Relaxed crystal structures

SrCaTi2O6 (Cmcm), relaxed in HSE06:
{"group": "Cmcm", "cell": {"a": 7.701, "b": 7.713, "c": 7.72}, "sites": [["Sr", "4c", 0, 0.0089, 0.25], ["Ca", "4c", 0, 0.511, 0.25], ["Ti", "8d", 0.25, 0.25, 0], ["O", "8e", 0.2241, 0, 0], ["O", "8f", 0, 0.2801, 0.0372], ["O", "8g", 0.2123, 0.7427, 0.25]]}

SrTiN2 (P4/nmm), relaxed in HSE06:
{"group": "P4/nmm", "origin": 2, "cell": {"a": 3.865, "c": 7.699}, "sites": [["Sr", "2c", 0.25, 0.25, 0.3386], ["Ti", "2c", 0.25, 0.25, 0.9129], ["N", "2a", 0.75, 0.25, 0], ["N", "2c", 0.25, 0.25, 0.6776]]}

SrBi4Ti4O15 (Cmc21), relaxed in HSE06:
{"group": "Cmc2_1", "cell": {"a": 40.759, "b": 5.457, "c": 5.525}, "sites": [["Sr", "4a", 0, 0.2448, -0.0105], ["Bi", "8b", 0.1014, 0.2477, 0.0458], ["Bi", "8b", 0.2189, 0.2763, 0.0889], ["Ti", "8b", 0.0475, 0.2506, 0.489], ["Ti", "8b", 0.1499, 0.2492, 0.492], ["O", "4a", 0, 0.2953, 0.4561], ["O", "8b", 0.0427, 0.0203, 0.7237], ["O", "8b", 0.0526, 0.4744, 0.1807], ["O", "8b", 0.0949, 0.1954, 0.4394], ["O", "8b", 0.1364, 0.4866, 0.7294], ["O", "8b", 0.1462, 0.0318, 0.1884], ["O", "8b", 0.1922, 0.308, 0.4761], ["O", "8b", 0.2504, 0.0184, 0.2959]]}

SrBi4Ti4O15 (Cmcm), relaxed in HSE06:
{"group": "Cmcm", "cell": {"a": 40.379, "b": 5.46, "c": 5.432}, "sites": [["Sr", "4c", 0, 0.2474, 0.25], ["Bi", "8g", 0.1005, 0.259, 0.25], ["Bi", "8g", 0.2186, 0.2861, 0.25], ["Ti", "8g", 0.0487, 0.2429, 0.75], ["Ti", "8g", 0.1498, 0.2436, 0.75], ["O", "4c", 0, 0.3043, 0.75], ["O", "8e", 0.0419, 0, 0], ["O", "8e", 0.4442, 0, 0], ["O", "8g", 0.0951, 0.18, 0.75], ["O", "8e", 0.3659, 0, 0], ["O", "8e", 0.1473, 0, 0], ["O", "8g", 0.1919, 0.3273, 0.75], ["O", "8e", 0.2504, 0, 0]]}

Sr2Bi4Ti5O18 (P1), relaxed in HSE06:
{"group": "P1", "cell": {"a": 5.465, "b": 5.497, "c": 24.688, "alpha": 96.23, "beta": 90.22, "gamma": 90.87}, "sites": [["Sr", "1a", 0, 0, 0], ["Sr", "1a", -0.0051, 0.1699, 0.3309], ["Sr", "1a", 0.4881, 0.6728, 0.3313], ["Sr", "1a", 0.4966, 0.5897, 0.1705], ["Bi", "1a", 0.0032, 0.1972, 0.4996], ["Bi", "1a", 0.0208, 0.0433, 0.1622], ["Bi", "1a", 0.0333, 0.8044, 0.7959], ["Bi", "1a", 0.4922, 0.3081, 0.7945], ["Bi", "1a", 0.5007, 0.6953, 0.4991], ["Bi", "1a", 0.5278, 0.4702, 0.9844], ["Bi", "1a", 0.5343, 0.7457, 0.6916], ["Bi", "1a", 0.9837, 0.2464, 0.6926], ["Ti", "1a", -0.0067, 0.5408, 0.0859], ["Ti", "1a", 0.0104, 0.4603, 0.9127], ["Ti", "1a", 0.4911, 0.9479, 0.9125], ["Ti", "1a", 0.4949, 0.1317, 0.2515], ["Ti", "1a", 0.4953, 0.2081, 0.4103], ["Ti", "1a", 0.4996, 0.2859, 0.5798], ["Ti", "1a", 0.5032, 0.059, 0.0862], ["Ti", "1a", 1.0039, 0.7875, 0.5799], ["Ti", "1a", 0.9964, 0.7077, 0.4108], ["Ti", "1a", 0.9919, 0.6301, 0.2528], ["O", "1a", 0.0234, 0.651, 0.174], ["O", "1a", 0.0321, 0.4384, 0.8425], ["O", "1a", 0.0424, 0.7989, 0.4911], ["O", "1a", 0.197, 0.8549, 0.0883], ["O", "1a", 0.2166, 0.4658, 0.4053], ["O", "1a", 0.2092, 0.0928, 0.5759], ["O", "1a", 0.2506, 0.2279, 0.9316], ["O", "1a", 0.2281, 0.4034, 0.258], ["O", "1a", 0.2419, 0.9031, 0.2619], ["O", "1a", 0.24, 0.07, 0.7456], ["O", "1a", 0.2721, 0.5673, 0.7464], ["O", "1a", 0.2445, 0.722, 0.9335], ["O", "1a", 0.275, 0.5911, 0.5759], ["O", "1a", 0.2573, 0.9658, 0.4041], ["O", "1a", 0.2503, 0.3399, 0.0914], ["O", "1a", 0.4299, 0.0943, 0.174], ["O", "1a", 0.4337, 0.293, 0.491], ["O", "1a", 0.46, 0.9234, 0.8424], ["O", "1a", 0.5194, 0.0495, 0.013], ["O", "1a", 0.5273, 0.2038, 0.3336], ["O", "1a", 0.5606, 0.3438, 0.6508], ["O", "1a", 0.7103, 0.5211, 0.4215], ["O", "1a", 0.719, 0.8139, 0.0983], ["O", "1a", 0.7365, 0.2261, 0.9261], ["O", "1a", 0.7244, 0.4115, 0.2466], ["O", "1a", 0.727, 0.0408, 0.559], ["O", "1a", 0.7409, 0.0708, 0.7453], ["O", "1a", 0.74, 0.9098, 0.249], ["O", "1a", 0.7688, 0.5679, 0.7452], ["O", "1a", 0.7362, 0.7113, 0.9277], ["O", "1a", 0.7562, 0.5416, 0.5579], ["O", "1a", 0.7514, 0.3087, 0.1026], ["O", "1a", 0.7648, 0.0192, 0.419], ["O", "1a", 0.9378, 0.8411, 0.6512], ["O", "1a", 0.9472, 0.5037, 0.0127], ["O", "1a", 0.9485, 0.6889, 0.3332]]}

Sr2Bi4Ti5O18 (Aea2), relaxed in HSE06:
{"group": "Aea2", "cell": {"a": 5.474, "b": 48.469, "c": 5.531}, "sites": [["Sr", "8b", 0.9976, 0.0401, 0.4995], ["Bi", "8b", 0.998, 0.1253, 0.562], ["Bi", "8b", 0.0267, 0.2239, 0.6059], ["Ti", "4a", 0, 0, -0.0005], ["Ti", "8b", -0.0006, 0.08, 1.0044], ["Ti", "8b", 0.9989, 0.1659, 0.0078], ["O", "8b", 0.2485, 0.9971, 0.2287], ["O", "8b", 0.0379, 0.0402, 0.9746], ["O", "8b", 0.7693, 0.0763, 0.2389], ["O", "8b", 0.2251, 0.084, 0.6962], ["O", "8b", 0.947, 0.1199, 0.9547], ["O", "8b", 0.2369, 0.1546, 0.244], ["O", "8b", 0.7816, 0.1628, 0.7039], ["O", "8b", 0.0579, 0.2014, 0.9909], ["O", "8b", 0.7691, 0.2503, 0.8116]]}

SrCaTi2O6 (Pmc21), relaxed in HSE06:
{"group": "Pmc2_1", "cell": {"a": 7.69, "b": 5.462, "c": 5.49}, "sites": [["Ca", "2a", 0, 0.7448, 0.03], ["Sr", "2b", 0.5, 0.7504, 0.9833], ["Ti", "4c", 0.2452, 0.2455, 0.0057], ["O", "2a", 0, 0.8138, 0.4702], ["O", "2b", 0.5, 0.7068, 0.4903], ["O", "4c", 0.2148, 0.4719, 0.2612], ["O", "4c", 0.2705, 0.0249, 0.7096]]}
